Relaxed structures from a DFT study of a free-standing (100) film of 8 cation layers cut from polar orthorhombic (Pca21) HfO2; polar axis c, bare

They can include metastable forms, forms that only their symmetry keeps from distorting, and reference structures, such as a clean host or a free molecule. Many lattices were held, and may come from another functional. Learned potentials proposed many of the starting structures, and made any amorphous part.

A film (16 Hf and 32 O atoms), relaxed in r2SCAN+rVV10:
48
Lattice="5.0147 0 0 0 5.0381 0 0 0 34.5" pbc="T T F"
O 2.488 2.49 7.016
O 0.039 0.147 7.215
Hf 1.304 3.768 7.953
Hf 3.725 1.321 8.132
O 4.798 2.877 8.824
O 2.411 5.035 9.067
O 2.388 2.532 9.598
O 4.765 0.441 9.935
Hf 3.707 3.794 10.532
Hf 1.325 1.294 10.845
O 0.325 3.03 11.433
O 2.681 0.017 11.832
O 2.699 2.544 12.156
O 0.335 0.54 12.606
Hf 1.347 3.796 13.157
Hf 3.69 1.289 13.485
O 4.685 3.077 14.036
O 2.333 0.025 14.511
O 2.325 2.546 14.744
O 4.681 0.57 15.24
Hf 3.689 3.801 15.774
Hf 1.35 1.285 16.108
O 0.362 3.093 16.644
O 2.713 0.026 17.146
O 2.714 2.545 17.354
O 0.362 0.574 17.857
Hf 1.351 3.804 18.392
Hf 3.689 1.283 18.726
O 4.681 3.09 19.261
O 2.325 0.027 19.756
O 2.333 2.544 19.989
O 4.685 0.558 20.465
Hf 3.69 3.808 21.015
Hf 1.347 1.278 21.343
O 0.336 3.06 21.895
O 2.7 0.026 22.344
O 2.681 2.537 22.668
O 0.326 0.512 23.067
Hf 1.325 3.814 23.655
Hf 3.707 1.276 23.968
O 4.765 2.962 24.565
O 2.389 0.014 24.902
O 2.412 2.517 25.432
O 4.798 0.36 25.676
Hf 3.726 3.841 26.368
Hf 1.304 1.251 26.547
O 0.04 2.669 27.285
O 2.489 5.011 27.484
